Relaxed structures from a DFT study of the etch step (*Ge)2(*GeH)Si(OH) + H2O(g) + H2O(g) → (*Ge)2Si(OH)2 + *GeH2 + H2O(g) (H2O breaking the Si-Ge dimer bond, with a second H2O as the proton's relay) on Si0.5Ge0.5(100)-(2×1), with one H on each dimer atom

They can include metastable forms, forms that only their symmetry keeps from distorting, and reference structures, such as a clean host or a free molecule. Many lattices were held, and may come from another functional. Learned potentials proposed many of the starting structures, and made any amorphous part.

A slab (28 Ge, 28 H, 3 O and 28 Si atoms), relaxed in r2SCAN+rVV10 with the first 32 atoms held:
87
Lattice="11.0667 0 0 0 11.0667 0 0 0 27.5" pbc="T T F"
H 3.598 0.842 6.015
H 9.121 0.841 6.005
H 4.704 1.916 6.021
H 10.257 1.954 6.036
H 0.807 3.582 6.037
H 6.372 3.599 6.017
H 1.93 4.685 6.029
H 7.483 4.721 6.046
H 9.133 6.326 6.044
H 3.584 6.371 6
H 4.724 7.489 6.036
H 10.237 7.505 6.044
H 0.831 9.102 6.049
H 6.342 9.119 6.042
H 1.928 10.234 6.017
H 7.467 10.225 6.018
Ge 2.767 0 6.959
Ge 8.3 0 6.959
Si 0 2.767 6.959
Ge 5.533 2.767 6.959
Ge 2.767 5.533 6.959
Si 8.3 5.533 6.959
Si 0 8.3 6.959
Si 5.533 8.3 6.959
Si 1.383 1.383 8.343
Ge 6.917 1.383 8.343
Si 4.15 4.15 8.343
Ge 9.683 4.15 8.343
Si 1.383 6.917 8.343
Si 6.917 6.917 8.343
Ge 4.15 9.683 8.343
Ge 9.683 9.683 8.343
Si 2.72 2.809 9.673
Si 0.049 5.513 9.707
Ge 5.537 5.532 9.728
Ge 2.758 8.279 9.742
Si 8.255 8.299 9.692
Si 5.55 11.042 9.717
Ge 11.065 0.046 9.765
Ge 8.334 2.746 9.792
Ge 4.116 1.382 10.982
Ge 9.656 6.892 11
Si 1.36 4.125 11.136
Si 6.941 4.169 11.077
Si 1.4 9.699 11.059
Si 9.717 1.405 11.234
Ge 4.163 6.919 11.228
Ge 6.906 9.662 11.179
Ge 5.54 2.764 12.363
Si 8.271 5.549 12.399
Ge 11.058 8.318 12.365
Si 2.766 11.056 12.359
Ge 8.341 -0.001 12.634
Si 0.03 2.769 12.591
Ge 2.728 5.485 12.611
Si 5.537 8.299 12.66
Si 1.454 1.286 13.823
Si 4.08 9.777 13.84
Ge 6.839 1.442 13.946
Ge 4.236 4.077 13.935
Ge 9.63 4.236 13.9
Si 6.975 6.842 13.897
Ge 1.291 6.974 13.941
Si 9.784 9.616 13.898
Si 4.996 0.454 15.11
Ge 3.259 2.181 15.139
Ge 8.797 7.82 15.127
Ge 2.262 8.879 15.128
Si 0.502 10.595 15.072
Ge 7.767 3.317 15.213
Si 6.05 5.063 15.153
Si 10.511 6.081 15.17
H 5.338 0.032 16.504
H 5.566 5.432 16.511
H 8.442 8.277 16.549
H 0.154 11.004 16.465
H 2.829 2.526 16.587
H 8.167 2.92 16.646
H 2.676 8.544 16.584
O 10.817 5.764 16.779
H 0.421 5.104 16.978
O 7.995 5.645 17.496
H 5.323 7.482 17.477
H 6.227 8.703 17.621
H 8.93 5.82 17.661
H 7.509 6.441 17.768
O 6.091 7.811 17.958

A slab (28 Ge, 28 H, 3 O and 28 Si atoms), relaxed in r2SCAN+rVV10 with the first 32 atoms held:
87
Lattice="11.0667 0 0 0 11.0667 0 0 0 27.5" pbc="T T F"
H 3.598 0.842 6.015
H 9.121 0.841 6.005
H 4.704 1.916 6.021
H 10.257 1.954 6.036
H 0.807 3.582 6.037
H 6.372 3.599 6.017
H 1.93 4.685 6.029
H 7.483 4.721 6.046
H 9.133 6.326 6.044
H 3.584 6.371 6
H 4.724 7.489 6.036
H 10.237 7.505 6.044
H 0.831 9.102 6.049
H 6.342 9.119 6.042
H 1.928 10.234 6.017
H 7.467 10.225 6.018
Ge 2.767 0 6.959
Ge 8.3 0 6.959
Si 0 2.767 6.959
Ge 5.533 2.767 6.959
Ge 2.767 5.533 6.959
Si 8.3 5.533 6.959
Si 0 8.3 6.959
Si 5.533 8.3 6.959
Si 1.383 1.383 8.343
Ge 6.917 1.383 8.343
Si 4.15 4.15 8.343
Ge 9.683 4.15 8.343
Si 1.383 6.917 8.343
Si 6.917 6.917 8.343
Ge 4.15 9.683 8.343
Ge 9.683 9.683 8.343
Si 2.723 2.808 9.672
Si 0.055 5.51 9.707
Ge 5.553 5.525 9.725
Ge 2.734 8.284 9.747
Si 8.252 8.304 9.692
Si 5.552 11.043 9.718
Ge 0.006 0.026 9.762
Ge 8.327 2.763 9.791
Ge 4.112 1.378 10.983
Ge 9.662 6.897 10.992
Si 1.37 4.123 11.136
Si 6.963 4.198 11.115
Si 1.363 9.672 11.109
Si 9.722 1.404 11.186
Ge 4.163 6.917 11.181
Ge 6.906 9.667 11.183
Ge 5.541 2.772 12.361
Si 8.323 5.588 12.444
Ge 10.996 8.285 12.447
Si 2.761 11.043 12.36
Ge 8.365 0.028 12.604
Si 0.032 2.737 12.551
Ge 2.747 5.507 12.588
Si 5.507 8.283 12.62
Si 1.451 1.276 13.813
Si 4.08 9.765 13.832
Ge 6.843 1.442 13.927
Ge 4.227 4.077 13.934
Ge 9.67 4.193 13.872
Si 6.954 6.876 13.882
Si 9.744 9.659 13.946
Ge 1.317 6.965 13.952
Si 5.018 0.435 15.095
Ge 3.281 2.14 15.12
Si 6.06 5.074 15.122
Ge 2.266 8.886 15.139
Si 0.504 10.603 15.092
Ge 7.782 3.317 15.181
Ge 8.073 8.523 15.223
Si 0.031 5.472 15.293
H 6.981 9.606 15.368
H 1.858 4.238 15.877
O 1.02 4.558 16.231
O 10.09 6.207 16.37
H 5.327 0.059 16.503
H 5.674 5.463 16.513
H 0.182 11.028 16.485
H 2.868 2.47 16.576
H 8.17 2.97 16.635
H 8.437 8.113 16.643
H 2.674 8.556 16.593
H 10.497 6.543 17.179
H 8.473 5.743 17.476
H 7.145 5.545 18.208
O 8.053 5.831 18.342

A slab (28 Ge, 28 H, 3 O and 28 Si atoms), relaxed in r2SCAN+rVV10 with the first 32 atoms held:
87
Lattice="11.0667 0 0 0 11.0667 0 0 0 27.5" pbc="T T F"
H 3.598 0.842 6.015
H 9.121 0.841 6.005
H 4.704 1.916 6.021
H 10.257 1.954 6.036
H 0.807 3.582 6.037
H 6.372 3.599 6.017
H 1.93 4.685 6.029
H 7.483 4.721 6.046
H 9.133 6.326 6.044
H 3.584 6.371 6
H 4.724 7.489 6.036
H 10.237 7.505 6.044
H 0.831 9.102 6.049
H 6.342 9.119 6.042
H 1.928 10.234 6.017
H 7.467 10.225 6.018
Ge 2.767 0 6.959
Ge 8.3 0 6.959
Si 0 2.767 6.959
Ge 5.533 2.767 6.959
Ge 2.767 5.533 6.959
Si 8.3 5.533 6.959
Si 0 8.3 6.959
Si 5.533 8.3 6.959
Si 1.383 1.383 8.343
Ge 6.917 1.383 8.343
Si 4.15 4.15 8.343
Ge 9.683 4.15 8.343
Si 1.383 6.917 8.343
Si 6.917 6.917 8.343
Ge 4.15 9.683 8.343
Ge 9.683 9.683 8.343
Si 2.722 2.809 9.673
Si 0.054 5.512 9.705
Ge 5.531 5.536 9.726
Ge 2.751 8.281 9.746
Si 8.253 8.304 9.689
Si 5.548 11.048 9.719
Ge 11.065 0.044 9.764
Ge 8.333 2.742 9.791
Ge 4.111 1.385 10.99
Ge 9.664 6.901 10.987
Si 1.369 4.126 11.138
Si 6.933 4.167 11.067
Si 1.392 9.699 11.07
Si 9.718 1.399 11.233
Ge 4.158 6.921 11.229
Ge 6.903 9.668 11.177
Ge 5.529 2.78 12.373
Si 8.275 5.549 12.362
Ge 11.044 8.321 12.38
Si 2.762 11.057 12.368
Si 0.04 2.76 12.58
Ge 2.725 5.495 12.626
Ge 8.342 11.062 12.642
Si 5.53 8.309 12.652
Si 1.452 1.286 13.833
Ge 9.641 4.24 13.848
Si 6.99 6.85 13.848
Si 4.076 9.778 13.849
Ge 6.822 1.435 13.937
Si 9.773 9.614 13.928
Ge 4.218 4.078 13.965
Ge 1.281 6.98 13.95
Si 4.99 0.454 15.123
Si 6.074 5.083 15.112
Ge 8.793 7.791 15.129
Ge 2.256 8.882 15.138
Si 0.498 10.597 15.088
Ge 3.251 2.176 15.166
Ge 7.782 3.323 15.155
Si 10.517 6.035 15.163
H 5.348 0.037 16.511
H 5.747 5.494 16.516
H 0.157 11.014 16.48
H 2.821 2.517 16.61
H 8.187 2.983 16.611
H 8.344 8.164 16.553
H 2.663 8.544 16.591
O 10.827 5.499 16.692
H 10.934 6.209 17.375
H 9.066 5.146 17.727
H 7.606 5.57 17.966
O 8.475 5.551 18.383
O 10.496 7.392 18.542
H 9.63 6.955 18.683
H 10.934 7.389 19.398

A slab (28 Ge, 28 H, 3 O and 28 Si atoms), relaxed in r2SCAN+rVV10 with the first 32 atoms held:
87
Lattice="11.0667 0 0 0 11.0667 0 0 0 27.5" pbc="T T F"
H 3.598 0.842 6.015
H 9.121 0.841 6.005
H 4.704 1.916 6.021
H 10.257 1.954 6.036
H 0.807 3.582 6.037
H 6.372 3.599 6.017
H 1.93 4.685 6.029
H 7.483 4.721 6.046
H 9.133 6.326 6.044
H 3.584 6.371 6
H 4.724 7.489 6.036
H 10.237 7.505 6.044
H 0.831 9.102 6.049
H 6.342 9.119 6.042
H 1.928 10.234 6.017
H 7.467 10.225 6.018
Ge 2.767 0 6.959
Ge 8.3 0 6.959
Si 0 2.767 6.959
Ge 5.533 2.767 6.959
Ge 2.767 5.533 6.959
Si 8.3 5.533 6.959
Si 0 8.3 6.959
Si 5.533 8.3 6.959
Si 1.383 1.383 8.343
Ge 6.917 1.383 8.343
Si 4.15 4.15 8.343
Ge 9.683 4.15 8.343
Si 1.383 6.917 8.343
Si 6.917 6.917 8.343
Ge 4.15 9.683 8.343
Ge 9.683 9.683 8.343
Si 2.721 2.811 9.673
Si 0.053 5.514 9.706
Ge 5.533 5.534 9.725
Ge 2.751 8.28 9.748
Si 8.256 8.303 9.691
Si 5.551 11.047 9.717
Ge 0 0.041 9.765
Ge 8.333 2.739 9.792
Ge 4.116 1.388 10.984
Ge 9.664 6.901 10.994
Si 1.367 4.13 11.137
Si 6.934 4.165 11.067
Si 1.391 9.695 11.074
Si 9.717 1.394 11.234
Ge 4.161 6.92 11.229
Ge 6.906 9.667 11.178
Ge 5.531 2.778 12.373
Si 8.276 5.544 12.365
Ge 11.047 8.316 12.397
Si 2.769 11.057 12.357
Si 0.033 2.766 12.575
Ge 2.727 5.495 12.628
Ge 8.337 11.063 12.648
Si 5.536 8.305 12.651
Si 1.464 1.299 13.811
Si 4.088 9.786 13.838
Ge 6.827 1.444 13.944
Ge 9.633 4.235 13.854
Si 6.985 6.837 13.853
Si 9.763 9.608 13.943
Ge 4.224 4.08 13.962
Ge 1.279 6.966 13.971
Si 4.994 0.457 15.121
Si 6.067 5.08 15.13
Ge 8.808 7.75 15.129
Ge 2.271 8.885 15.125
Si 0.514 10.606 15.052
Ge 3.253 2.179 15.163
Ge 7.782 3.324 15.179
Si 10.538 5.988 15.203
H 0.198 0.011 16.441
H 5.345 0.033 16.509
H 5.714 5.501 16.519
H 2.809 2.51 16.605
H 8.192 2.964 16.623
H 8.315 8.126 16.552
H 2.695 8.598 16.59
O 10.85 5.402 16.686
H 0.261 5.972 17.351
H 9.586 8.823 17.797
H 10.669 9.901 17.762
H 1.879 7.233 18.176
O 10.378 9.127 18.261
O 0.987 6.974 18.425
H 0.461 7.805 18.422

A slab (28 Ge, 28 H, 3 O and 28 Si atoms), relaxed in r2SCAN+rVV10 with the first 32 atoms held:
87
Lattice="11.0667 0 0 0 11.0667 0 0 0 27.5" pbc="T T F"
H 3.598 0.842 6.015
H 9.121 0.841 6.005
H 4.704 1.916 6.021
H 10.257 1.954 6.036
H 0.807 3.582 6.037
H 6.372 3.599 6.017
H 1.93 4.685 6.029
H 7.483 4.721 6.046
H 9.133 6.326 6.044
H 3.584 6.371 6
H 4.724 7.489 6.036
H 10.237 7.505 6.044
H 0.831 9.102 6.049
H 6.342 9.119 6.042
H 1.928 10.234 6.017
H 7.467 10.225 6.018
Ge 2.767 0 6.959
Ge 8.3 0 6.959
Si 0 2.767 6.959
Ge 5.533 2.767 6.959
Ge 2.767 5.533 6.959
Si 8.3 5.533 6.959
Si 0 8.3 6.959
Si 5.533 8.3 6.959
Si 1.383 1.383 8.343
Ge 6.917 1.383 8.343
Si 4.15 4.15 8.343
Ge 9.683 4.15 8.343
Si 1.383 6.917 8.343
Si 6.917 6.917 8.343
Ge 4.15 9.683 8.343
Ge 9.683 9.683 8.343
Si 2.722 2.809 9.673
Si 0.054 5.512 9.705
Ge 5.533 5.535 9.726
Ge 2.753 8.28 9.746
Si 8.254 8.303 9.689
Si 5.548 11.048 9.718
Ge 0 0.042 9.765
Ge 8.333 2.742 9.791
Ge 4.111 1.385 10.989
Ge 9.665 6.901 10.988
Si 1.369 4.127 11.138
Si 6.935 4.167 11.069
Si 1.394 9.697 11.071
Si 9.718 1.4 11.233
Ge 4.159 6.919 11.229
Ge 6.903 9.667 11.175
Ge 5.529 2.78 12.372
Si 8.277 5.549 12.365
Ge 11.047 8.318 12.383
Si 2.763 11.055 12.368
Si 0.039 2.762 12.581
Ge 2.724 5.495 12.628
Ge 8.34 11.064 12.639
Si 5.529 8.308 12.651
Si 1.454 1.287 13.832
Si 6.987 6.849 13.849
Si 4.077 9.778 13.849
Ge 6.822 1.436 13.935
Ge 9.642 4.242 13.854
Si 9.771 9.615 13.923
Ge 4.218 4.077 13.964
Ge 1.278 6.975 13.959
Si 4.993 0.453 15.123
Si 6.071 5.081 15.113
Ge 8.79 7.793 15.125
Ge 2.258 8.879 15.14
Si 0.499 10.596 15.082
Ge 3.253 2.175 15.166
Ge 7.781 3.32 15.154
Si 10.512 6.036 15.18
H 5.351 0.036 16.51
H 5.738 5.491 16.515
H 8.338 8.176 16.549
H 0.153 11.008 16.475
H 2.823 2.516 16.609
H 8.183 2.972 16.609
H 2.659 8.549 16.596
O 10.8 5.515 16.712
H 10.842 6.219 17.41
H 8.974 5.061 17.718
H 7.502 5.443 17.947
O 8.371 5.465 18.361
H 10.274 8.197 18.505
H 9.512 6.87 18.744
O 10.407 7.261 18.68

A slab (28 Ge, 28 H, 3 O and 28 Si atoms), relaxed in r2SCAN+rVV10 with the first 32 atoms held:
87
Lattice="11.0667 0 0 0 11.0667 0 0 0 27.5" pbc="T T F"
H 3.598 0.842 6.015
H 9.121 0.841 6.005
H 4.704 1.916 6.021
H 10.257 1.954 6.036
H 0.807 3.582 6.037
H 6.372 3.599 6.017
H 1.93 4.685 6.029
H 7.483 4.721 6.046
H 9.133 6.326 6.044
H 3.584 6.371 6
H 4.724 7.489 6.036
H 10.237 7.505 6.044
H 0.831 9.102 6.049
H 6.342 9.119 6.042
H 1.928 10.234 6.017
H 7.467 10.225 6.018
Ge 2.767 0 6.959
Ge 8.3 0 6.959
Si 0 2.767 6.959
Ge 5.533 2.767 6.959
Ge 2.767 5.533 6.959
Si 8.3 5.533 6.959
Si 0 8.3 6.959
Si 5.533 8.3 6.959
Si 1.383 1.383 8.343
Ge 6.917 1.383 8.343
Si 4.15 4.15 8.343
Ge 9.683 4.15 8.343
Si 1.383 6.917 8.343
Si 6.917 6.917 8.343
Ge 4.15 9.683 8.343
Ge 9.683 9.683 8.343
Si 2.72 2.809 9.673
Si 0.048 5.513 9.707
Ge 5.535 5.533 9.728
Ge 2.758 8.278 9.742
Si 8.255 8.299 9.692
Si 5.55 11.042 9.717
Ge 11.065 0.046 9.765
Ge 8.332 2.748 9.791
Ge 4.115 1.381 10.982
Ge 9.655 6.893 11
Si 1.36 4.126 11.136
Si 6.94 4.171 11.077
Si 1.401 9.699 11.059
Si 9.716 1.406 11.232
Ge 4.162 6.92 11.229
Ge 6.904 9.66 11.179
Ge 5.54 2.763 12.361
Si 8.263 5.556 12.4
Ge 11.059 8.317 12.365
Si 2.765 11.057 12.36
Ge 8.34 -0.001 12.63
Si 0.028 2.77 12.59
Ge 2.727 5.486 12.611
Si 5.536 8.299 12.662
Si 1.453 1.288 13.823
Si 4.08 9.775 13.84
Ge 6.841 1.442 13.945
Ge 4.239 4.08 13.93
Ge 9.624 4.238 13.892
Si 6.968 6.846 13.907
Ge 1.287 6.969 13.946
Si 9.786 9.62 13.892
Si 4.993 0.457 15.103
Ge 3.258 2.188 15.136
Ge 8.797 7.827 15.117
Ge 2.259 8.88 15.125
Si 0.5 10.598 15.071
Ge 7.759 3.324 15.209
Si 6.041 5.067 15.161
Si 10.498 6.082 15.165
H 5.336 0.039 16.501
H 5.545 5.411 16.517
H 8.476 8.28 16.548
H 0.149 11.007 16.464
H 2.831 2.528 16.586
H 8.169 2.93 16.642
H 2.669 8.551 16.586
O 10.762 5.766 16.783
H 0.28 5.033 17.001
H 5.942 9.005 17.091
O 5.907 8.045 17.178
H 4.971 7.846 17.293
O 7.895 5.719 17.558
H 8.837 5.919 17.642
H 7.43 6.565 17.621

A slab (28 Ge, 26 H, 2 O and 28 Si atoms), relaxed in r2SCAN+rVV10 with the first 32 atoms held:
84
Lattice="11.0667 0 0 0 11.0667 0 0 0 27.5" pbc="T T F"
H 3.598 0.842 6.015
H 9.121 0.841 6.005
H 4.704 1.916 6.021
H 10.257 1.954 6.036
H 0.807 3.582 6.037
H 6.372 3.599 6.017
H 1.93 4.685 6.029
H 7.483 4.721 6.046
H 9.133 6.326 6.044
H 3.584 6.371 6
H 4.724 7.489 6.036
H 10.237 7.505 6.044
H 0.831 9.102 6.049
H 6.342 9.119 6.042
H 1.928 10.234 6.017
H 7.467 10.225 6.018
Ge 2.767 0 6.959
Ge 8.3 0 6.959
Si 0 2.767 6.959
Ge 5.533 2.767 6.959
Ge 2.767 5.533 6.959
Si 8.3 5.533 6.959
Si 0 8.3 6.959
Si 5.533 8.3 6.959
Si 1.383 1.383 8.343
Ge 6.917 1.383 8.343
Si 4.15 4.15 8.343
Ge 9.683 4.15 8.343
Si 1.383 6.917 8.343
Si 6.917 6.917 8.343
Ge 4.15 9.683 8.343
Ge 9.683 9.683 8.343
Si 2.724 2.808 9.674
Si 0.057 5.509 9.707
Ge 5.552 5.526 9.725
Ge 2.734 8.284 9.746
Si 8.252 8.304 9.692
Si 5.55 11.046 9.719
Ge 0.006 0.026 9.76
Ge 8.324 2.765 9.791
Ge 4.116 1.385 10.989
Ge 9.662 6.896 10.989
Si 1.372 4.125 11.139
Si 6.959 4.196 11.116
Si 1.365 9.675 11.107
Si 9.721 1.403 11.183
Ge 4.158 6.915 11.182
Ge 6.903 9.667 11.181
Ge 5.536 2.784 12.375
Si 8.319 5.587 12.439
Ge 11.001 8.283 12.44
Si 2.764 11.045 12.361
Si 0.032 2.734 12.547
Ge 8.36 0.031 12.602
Ge 2.753 5.502 12.598
Si 5.505 8.282 12.617
Si 1.459 1.285 13.814
Si 4.082 9.765 13.833
Ge 6.836 1.437 13.929
Ge 9.661 4.184 13.861
Si 6.95 6.871 13.878
Ge 1.318 6.968 13.947
Si 9.748 9.661 13.933
Ge 4.226 4.084 13.961
Si 4.999 0.445 15.096
Ge 3.27 2.166 15.136
Si 6.066 5.08 15.14
Ge 2.266 8.885 15.137
Si 0.507 10.606 15.08
Ge 7.776 3.316 15.177
Ge 8.092 8.506 15.212
Si 0.038 5.456 15.258
H 7.017 9.587 15.451
O 1.208 4.521 15.952
O 10.128 6.107 16.413
H 5.325 0.051 16.497
H 0.931 3.808 16.537
H 5.722 5.474 16.538
H 0.177 11.026 16.476
H 2.873 2.437 16.607
H 8.178 2.964 16.629
H 8.514 8.046 16.605
H 2.665 8.559 16.597
H 10.517 6.737 17.027

A slab (28 Ge, 26 H, 2 O and 28 Si atoms), relaxed in r2SCAN+rVV10 with the first 32 atoms held:
84
Lattice="11.0667 0 0 0 11.0667 0 0 0 27.5" pbc="T T F"
H 3.598 0.842 6.015
H 9.121 0.841 6.005
H 4.704 1.916 6.021
H 10.257 1.954 6.036
H 0.807 3.582 6.037
H 6.372 3.599 6.017
H 1.93 4.685 6.029
H 7.483 4.721 6.046
H 9.133 6.326 6.044
H 3.584 6.371 6
H 4.724 7.489 6.036
H 10.237 7.505 6.044
H 0.831 9.102 6.049
H 6.342 9.119 6.042
H 1.928 10.234 6.017
H 7.467 10.225 6.018
Ge 2.767 0 6.959
Ge 8.3 0 6.959
Si 0 2.767 6.959
Ge 5.533 2.767 6.959
Ge 2.767 5.533 6.959
Si 8.3 5.533 6.959
Si 0 8.3 6.959
Si 5.533 8.3 6.959
Si 1.383 1.383 8.343
Ge 6.917 1.383 8.343
Si 4.15 4.15 8.343
Ge 9.683 4.15 8.343
Si 1.383 6.917 8.343
Si 6.917 6.917 8.343
Ge 4.15 9.683 8.343
Ge 9.683 9.683 8.343
Si 2.724 2.808 9.672
Si 0.057 5.51 9.708
Ge 5.551 5.527 9.726
Ge 2.733 8.286 9.746
Si 8.253 8.303 9.692
Si 5.552 11.043 9.719
Ge 0.007 0.024 9.761
Ge 8.324 2.765 9.791
Ge 4.116 1.382 10.986
Ge 9.665 6.898 10.992
Si 1.374 4.123 11.136
Si 6.962 4.201 11.116
Si 1.362 9.671 11.11
Si 9.72 1.402 11.181
Ge 4.16 6.92 11.182
Ge 6.906 9.665 11.183
Ge 5.543 2.778 12.366
Si 8.325 5.589 12.443
Si 2.764 11.042 12.358
Si 0.035 2.731 12.54
Ge 11.002 8.279 12.452
Ge 8.365 0.028 12.603
Ge 2.749 5.508 12.593
Si 5.508 8.281 12.622
Si 1.454 1.278 13.809
Si 4.08 9.764 13.833
Ge 6.844 1.441 13.928
Ge 4.239 4.09 13.944
Ge 9.672 4.18 13.857
Si 6.957 6.874 13.886
Si 9.749 9.661 13.945
Ge 1.313 6.953 13.965
Si 5.012 0.44 15.095
Ge 3.279 2.154 15.113
Si 6.077 5.075 15.141
Ge 2.267 8.881 15.139
Si 0.509 10.605 15.089
Ge 7.79 3.314 15.177
Ge 8.065 8.537 15.216
Si 11.057 5.476 15.294
H 6.974 9.628 15.333
H 1.744 4.171 15.961
O 0.94 4.585 16.295
O 9.998 6.238 16.29
H 5.318 0.067 16.505
H 5.718 5.462 16.536
H 0.186 11.032 16.483
H 2.853 2.487 16.568
H 8.188 2.96 16.628
H 2.676 8.567 16.598
H 8.402 8.163 16.655
H 10.353 6.62 17.1

A slab (28 Ge, 26 H, 2 O and 28 Si atoms), relaxed in r2SCAN+rVV10 with the first 32 atoms held:
84
Lattice="11.0667 0 0 0 11.0667 0 0 0 27.5" pbc="T T F"
H 3.598 0.842 6.015
H 9.121 0.841 6.006
H 4.704 1.916 6.021
H 10.257 1.954 6.036
H 0.807 3.582 6.037
H 6.372 3.599 6.017
H 1.93 4.685 6.029
H 7.483 4.721 6.046
H 9.133 6.326 6.044
H 3.584 6.371 6
H 4.724 7.488 6.036
H 10.237 7.505 6.044
H 0.831 9.102 6.049
H 6.342 9.119 6.042
H 1.928 10.234 6.017
H 7.467 10.225 6.018
Ge 2.767 0 6.959
Ge 8.3 0 6.959
Si 0 2.767 6.959
Ge 5.533 2.767 6.959
Ge 2.767 5.533 6.959
Si 8.3 5.533 6.959
Si 0 8.3 6.959
Si 5.533 8.3 6.959
Si 1.383 1.383 8.343
Ge 6.917 1.383 8.343
Si 4.15 4.15 8.343
Ge 9.683 4.15 8.343
Si 1.383 6.917 8.343
Si 6.917 6.917 8.343
Ge 4.15 9.683 8.343
Ge 9.683 9.683 8.343
Si 2.723 2.808 9.675
Si 0.058 5.508 9.707
Ge 5.55 5.525 9.726
Ge 2.735 8.284 9.746
Si 8.253 8.305 9.691
Si 5.548 11.048 9.719
Ge 0.007 0.025 9.763
Ge 8.327 2.76 9.791
Ge 4.113 1.383 10.993
Ge 9.664 6.897 10.986
Si 1.37 4.123 11.143
Si 6.956 4.189 11.11
Si 1.371 9.676 11.108
Si 9.727 1.407 11.189
Ge 4.153 6.911 11.185
Ge 6.903 9.668 11.178
Ge 5.537 2.78 12.377
Si 8.319 5.58 12.425
Ge 11.011 8.278 12.436
Si 2.76 11.049 12.37
Ge 8.357 0.035 12.599
Si 0.034 2.739 12.562
Ge 2.744 5.502 12.606
Si 5.499 8.289 12.612
Si 1.46 1.288 13.833
Si 4.08 9.765 13.835
Ge 6.838 1.436 13.934
Ge 9.654 4.2 13.869
Si 6.937 6.857 13.851
Si 9.765 9.672 13.916
Ge 4.221 4.075 13.961
Ge 1.303 6.958 13.969
Si 5.007 0.439 15.098
Si 6.062 5.073 15.134
Ge 2.267 8.879 15.141
Si 0.511 10.604 15.093
Ge 3.275 2.157 15.153
Ge 7.779 3.315 15.182
Ge 8.145 8.45 15.17
Si 0.06 5.413 15.304
H 7.102 9.477 15.649
O 1.094 4.252 15.848
H 5.347 0.032 16.492
H 5.721 5.489 16.527
H 8.671 7.878 16.505
H 0.164 11.015 16.485
H 2.914 2.425 16.631
H 8.177 2.97 16.635
H 9.86 6.771 16.617
H 2.676 8.559 16.598
H 1.43 4.369 16.743
O 10.476 6.027 16.677

A slab (28 Ge, 26 H, 2 O and 28 Si atoms), relaxed in r2SCAN+rVV10 with the first 32 atoms held:
84
Lattice="11.0667 0 0 0 11.0667 0 0 0 27.5" pbc="T T F"
H 3.598 0.842 6.015
H 9.121 0.841 6.005
H 4.704 1.916 6.021
H 10.257 1.954 6.036
H 0.807 3.582 6.037
H 6.372 3.599 6.017
H 1.93 4.685 6.029
H 7.483 4.721 6.046
H 9.133 6.326 6.044
H 3.584 6.371 6
H 4.724 7.489 6.036
H 10.237 7.505 6.044
H 0.831 9.102 6.049
H 6.342 9.119 6.042
H 1.928 10.234 6.017
H 7.467 10.225 6.018
Ge 2.767 0 6.959
Ge 8.3 0 6.959
Si 0 2.767 6.959
Ge 5.533 2.767 6.959
Ge 2.767 5.533 6.959
Si 8.3 5.533 6.959
Si 0 8.3 6.959
Si 5.533 8.3 6.959
Si 1.383 1.383 8.343
Ge 6.917 1.383 8.343
Si 4.15 4.15 8.343
Ge 9.683 4.15 8.343
Si 1.383 6.917 8.343
Si 6.917 6.917 8.343
Ge 4.15 9.683 8.343
Ge 9.683 9.683 8.343
Si 2.724 2.808 9.671
Si 0.057 5.51 9.707
Ge 5.551 5.527 9.726
Ge 2.732 8.286 9.746
Si 8.254 8.303 9.691
Si 5.552 11.044 9.719
Ge 0.006 0.025 9.761
Ge 8.323 2.766 9.792
Ge 4.115 1.382 10.985
Ge 9.664 6.898 10.99
Si 1.373 4.124 11.136
Si 6.962 4.202 11.117
Si 1.362 9.671 11.109
Si 9.72 1.404 11.182
Ge 4.16 6.92 11.181
Ge 6.907 9.666 11.182
Ge 5.542 2.777 12.365
Si 8.326 5.589 12.443
Ge 10.999 8.281 12.45
Si 2.764 11.042 12.358
Si 0.034 2.733 12.543
Ge 8.365 0.028 12.602
Ge 2.749 5.508 12.593
Si 5.509 8.282 12.619
Si 1.454 1.277 13.809
Si 4.08 9.764 13.831
Ge 6.843 1.44 13.927
Ge 4.239 4.089 13.944
Ge 9.674 4.184 13.861
Si 6.956 6.874 13.883
Si 9.749 9.662 13.945
Ge 1.31 6.954 13.961
Si 5.012 0.44 15.094
Ge 3.278 2.153 15.114
Si 6.077 5.076 15.138
Ge 2.268 8.879 15.136
Si 0.511 10.603 15.088
Ge 7.789 3.315 15.172
Ge 8.066 8.535 15.214
Si 11.064 5.476 15.302
H 6.976 9.624 15.342
H 1.79 4.221 15.962
O 0.958 4.582 16.29
O 10.009 6.22 16.317
H 5.32 0.063 16.502
H 5.719 5.463 16.534
H 0.188 11.028 16.482
H 2.857 2.48 16.57
H 8.183 2.958 16.623
H 8.412 8.151 16.648
H 2.676 8.557 16.593
H 10.364 6.555 17.147
